Relaxed structures from a DFT study of N on O's site in amorphous In-Ga-Zn oxide (In:Ga:Zn = 2:1:3)

They can include metastable forms and reference structures, such as a clean host or a free molecule. Learned potentials proposed many of the starting structures, and made any amorphous part.

A periodic cell (Ga12In24NO89Zn36, charge -1), relaxed in r2SCAN:
162
Lattice="12.6329 0 0 0 12.6329 0 0 0 12.6329" pbc="T T T"
O 8.464 6.237 0.013
Ga 8.999 4.502 0.14
In 6.352 12.141 0.059
Zn 8.492 9.54 0.183
O 3.427 2.016 0.418
Zn 4.163 5.744 0.375
Zn 10.854 7.119 0.388
In 1.808 8.445 0.364
Zn 1.492 1.759 0.515
Ga 0.656 5.132 0.506
Zn 11.456 9.993 0.465
O 1.718 10.801 0.638
O 2.223 6.163 0.805
O 5.483 7.072 0.797
O 8.343 11.406 0.756
O 12.169 1.949 0.934
Zn 10.739 0.62 0.989
O 5.605 10.362 1.108
O 12.471 8.415 1.171
O 6.277 1.184 1.353
Zn 3.607 10.82 1.363
O 4.786 4.159 1.49
O 11.501 11.59 1.513
O 9.604 3.831 1.758
O 7.879 8.756 1.903
In 7.825 2.579 2.04
O 3.001 8.946 2.044
In 8.106 6.71 2.119
O 0.3 4.469 2.232
Zn 0.683 11.713 2.155
Zn 3.691 2.608 2.261
O 10.386 6.474 2.251
Zn 4.625 7.94 2.288
O 1.6 0.842 2.447
O 9.323 1.014 2.397
Ga 8.827 11.841 2.494
Ga 6.681 9.968 2.617
O 7.061 4.91 2.672
Zn 0.339 2.369 2.802
Zn 2.214 5.629 2.81
Zn 11.848 7.718 2.866
Zn 5.824 0.205 3.111
Ga 5.17 4.877 3.174
O 3.969 11.623 3.166
In 11.005 4.586 3.258
O 4.147 6.413 3.326
O 3.145 4.042 3.525
Zn 1.706 8.93 3.514
N 7.197 11.534 3.548
O 1.064 7.063 3.567
O 4.687 1.633 3.701
O 5.544 8.973 3.74
O 0.898 10.629 3.764
O 9.903 11.035 3.756
O 11.504 2.345 4.069
O 7.537 2.484 4.094
In 2.9 0.599 4.191
O 8.072 6.865 4.274
In 9.514 1.821 4.496
O 11.286 8.487 4.47
O 1.626 2.275 4.729
In 11.684 10.566 4.712
In 7.741 4.807 4.789
In 4.176 10.303 4.79
O 9.644 4.075 4.949
O 5.652 4.497 4.952
O 12.02 5.245 5.074
Zn 3.789 7.002 5.119
Zn 9.562 7.943 5.054
Zn 6.677 8.077 5.148
O 2.812 8.733 5.236
Zn 5.801 2.452 5.303
Ga 0.711 6.439 5.282
In 8.488 11.018 5.319
Ga 2.679 3.739 5.37
O 2.442 5.674 5.702
O 8.137 9.096 5.831
O 9.163 0.299 5.868
In 0.036 1.76 5.891
O 3.341 12.014 5.92
O 12.365 12.344 5.874
O 4.007 2.66 6.122
O 5.332 7.187 6.267
O 5.198 9.956 6.569
O 10.718 10.215 6.588
In 10.676 4.926 6.702
Zn 5.531 5.311 6.744
O 0.496 7.588 6.679
O 10.07 6.971 6.785
Zn 1.483 11.902 6.841
O 6.987 2.329 6.891
Ga 1.991 8.631 6.944
O 7.511 5.431 6.959
O 11.612 3.013 7.059
Zn 11.372 8.455 7.239
O 1.873 3.835 7.347
Zn 11.024 11.945 7.387
Zn 8.133 0.827 7.474
O 1.507 1.052 7.605
O 1.446 10.189 7.601
In 4.817 11.646 7.637
Zn 8.429 7.138 7.776
Zn 2.685 5.58 7.882
In 3.267 2.261 7.968
O 3.096 7.676 8.091
In 5.152 8.34 8.077
O 6.876 12.049 8.149
In 7.495 3.763 8.323
O 4.528 4.645 8.256
Zn 0.313 3.774 8.44
O 9.558 3.981 8.359
O 9.844 0.5 8.516
Zn 10.52 2.27 8.528
O 7.181 8.323 8.673
O 11.88 5.372 8.823
O 4.523 0.642 8.87
O 12.227 11.945 9.002
O 11.889 8.515 9.179
Zn 0.437 10.125 9.323
O 4.932 10.188 9.319
Zn 0.741 0.886 9.415
O 7.652 2.016 9.551
In 7.333 10.293 9.577
Ga 6.336 0.692 9.669
O 12.158 2.435 9.687
Zn 10.167 5.182 9.813
O 2.086 5.72 9.8
O 9.334 6.935 9.758
O 9.393 10.362 9.81
O 2.662 2.425 9.918
Ga 5.118 5.25 9.893
O 6.954 5.039 9.993
O 5.037 7.086 10
In 0.174 6.753 10.077
O 2.089 10.958 10.247
Zn 3.089 7.51 10.253
Zn 10.252 8.693 10.251
In 10.519 12.023 10.307
In 7.463 7.008 10.703
Zn 2.439 4.096 10.814
Ga 3.763 10.415 10.752
O 7.056 11.991 10.782
O 1.376 8.158 10.984
In 3.472 0.929 11.121
Zn 8.673 2.155 11.15
O 5.503 1.482 11.185
O 9.988 3.88 11.319
O 4.353 4.529 11.422
O 7.172 8.964 11.425
O 11.998 10.84 11.395
O 1.285 0.66 11.455
O 10.205 1.029 11.663
In 11.753 2.724 11.68
Ga 1.047 11.482 11.704
O 3.735 8.887 11.776
O 12.05 5.961 12.023
O 4.216 11.768 11.967
O 1.055 3.653 12.112
O 10.155 8.74 12.25
Zn 5.544 8.732 12.451
In 5.461 2.95 12.565
O 7.636 3.176 12.593

A periodic cell (Ga12In24NO89Zn36, charge -1), relaxed in HSE06:
162
Lattice="12.6329 0 0 0 12.6329 0 0 0 12.6329" pbc="T T T"
O 8.438 6.232 0.024
In 6.349 12.116 0.054
Ga 8.983 4.508 0.157
Zn 8.486 9.528 0.168
O 3.436 2.038 0.431
Zn 4.153 5.726 0.383
Zn 10.898 7.135 0.391
In 1.803 8.438 0.372
Zn 1.497 1.747 0.502
Ga 0.651 5.11 0.516
Zn 11.464 9.994 0.465
O 1.704 10.806 0.642
O 8.335 11.395 0.744
O 2.211 6.136 0.826
O 5.428 7.084 0.8
Zn 10.741 0.598 0.943
O 12.165 1.929 0.892
O 5.588 10.36 1.092
O 12.476 8.413 1.184
O 6.28 1.166 1.323
Zn 3.591 10.805 1.363
O 4.82 4.152 1.519
O 11.463 11.579 1.537
O 9.591 3.824 1.764
O 7.869 8.764 1.896
In 7.858 2.519 2.006
O 2.974 8.938 2.044
In 8.167 6.748 2.142
O 0.245 4.44 2.219
O 10.392 6.467 2.244
Zn 0.656 11.704 2.165
Zn 3.691 2.643 2.29
Zn 4.606 7.947 2.304
O 1.574 0.85 2.448
O 9.336 0.993 2.383
Ga 8.847 11.821 2.472
Ga 6.665 9.973 2.594
O 7.098 5 2.675
Zn 0.284 2.349 2.773
Zn 2.225 5.64 2.821
Zn 11.851 7.701 2.882
Zn 5.804 0.21 3.083
Ga 5.248 4.937 3.148
O 3.954 11.61 3.169
In 10.991 4.585 3.258
O 4.155 6.407 3.339
O 3.073 4.037 3.532
Zn 1.694 8.933 3.532
N 7.19 11.543 3.501
O 1.062 7.056 3.585
O 4.669 1.621 3.713
O 5.541 8.993 3.737
O 0.862 10.622 3.774
O 9.887 11.036 3.774
O 7.544 2.497 4.04
O 11.487 2.335 4.08
In 2.889 0.584 4.172
O 8.098 6.898 4.299
In 9.496 1.825 4.481
O 11.277 8.493 4.464
In 11.66 10.554 4.73
O 1.649 2.222 4.785
In 7.758 4.846 4.78
In 4.174 10.308 4.798
O 9.636 4.078 4.94
O 5.681 4.511 4.921
O 12.001 5.259 5.071
Zn 3.791 6.996 5.133
Zn 9.565 7.991 5.112
Zn 6.687 8.106 5.152
O 2.821 8.738 5.237
Zn 5.807 2.474 5.296
Ga 0.719 6.42 5.295
In 8.413 11.065 5.262
Ga 2.681 3.725 5.373
O 2.444 5.666 5.716
O 9.111 0.31 5.834
O 8.129 9.164 5.822
In 0.024 1.753 5.887
O 3.341 12.016 5.907
O 12.35 12.351 5.878
O 4.035 2.715 6.155
O 5.345 7.198 6.268
O 5.191 9.968 6.566
O 10.796 10.174 6.622
In 10.663 4.919 6.688
Zn 5.548 5.314 6.729
O 0.525 7.573 6.686
O 10.074 6.96 6.81
Zn 1.48 11.896 6.817
O 7.015 2.348 6.873
Ga 2.007 8.628 6.946
O 11.619 3.021 7.046
O 7.523 5.422 6.956
O 1.873 3.823 7.349
Zn 11.41 8.418 7.27
Zn 11.04 11.914 7.397
Zn 8.13 0.823 7.474
O 1.502 1.033 7.619
O 1.458 10.185 7.589
In 4.824 11.64 7.642
Zn 8.43 7.107 7.812
Zn 2.706 5.561 7.891
In 3.243 2.232 7.951
O 3.119 7.694 8.097
In 5.164 8.345 8.077
O 6.873 12.047 8.154
In 7.508 3.758 8.314
O 4.549 4.689 8.258
Zn 0.307 3.777 8.434
O 9.566 3.98 8.351
O 9.86 0.495 8.491
Zn 10.537 2.267 8.516
O 7.181 8.345 8.661
O 4.527 0.64 8.844
O 11.888 5.371 8.854
O 12.223 11.937 9.021
O 11.908 8.497 9.218
Zn 0.442 10.124 9.301
O 4.924 10.191 9.31
Zn 0.742 0.876 9.423
O 7.652 2.008 9.536
In 7.333 10.295 9.575
Ga 6.324 0.695 9.664
O 12.159 2.429 9.691
Zn 10.167 5.181 9.812
O 2.098 5.716 9.8
O 9.321 6.935 9.769
O 9.38 10.376 9.843
O 2.688 2.428 9.908
Ga 5.133 5.257 9.899
O 6.967 5.043 9.976
O 5.06 7.09 10.018
In 0.194 6.734 10.099
Zn 3.102 7.514 10.251
Zn 10.252 8.701 10.257
O 2.073 10.923 10.252
In 10.519 12.029 10.297
In 7.468 6.996 10.721
Ga 3.761 10.431 10.743
Zn 2.454 4.09 10.815
O 7.012 11.981 10.776
O 1.389 8.113 11.021
In 3.486 0.957 11.131
Zn 8.662 2.173 11.142
O 5.498 1.522 11.158
O 9.98 3.887 11.338
O 1.324 0.647 11.446
O 4.373 4.528 11.429
O 7.168 8.947 11.416
O 11.987 10.883 11.422
O 10.195 1.031 11.634
In 11.743 2.737 11.669
Ga 1.054 11.476 11.699
O 3.726 8.911 11.767
O 4.213 11.789 11.944
O 12.061 5.951 12.03
O 1.048 3.648 12.102
O 10.16 8.737 12.257
Zn 5.529 8.714 12.429
In 5.458 2.942 12.579
O 7.628 3.173 12.604
